Relaxed crystal structures

SbAs (R3m), relaxed in rev-vdW-DF2:
{"group": "R3m", "cell": {"a": 4.09, "c": 10.91}, "sites": [["Sb", "3a", 0, 0, 0], ["As", "3a", 0, 0, 0.4624]]}
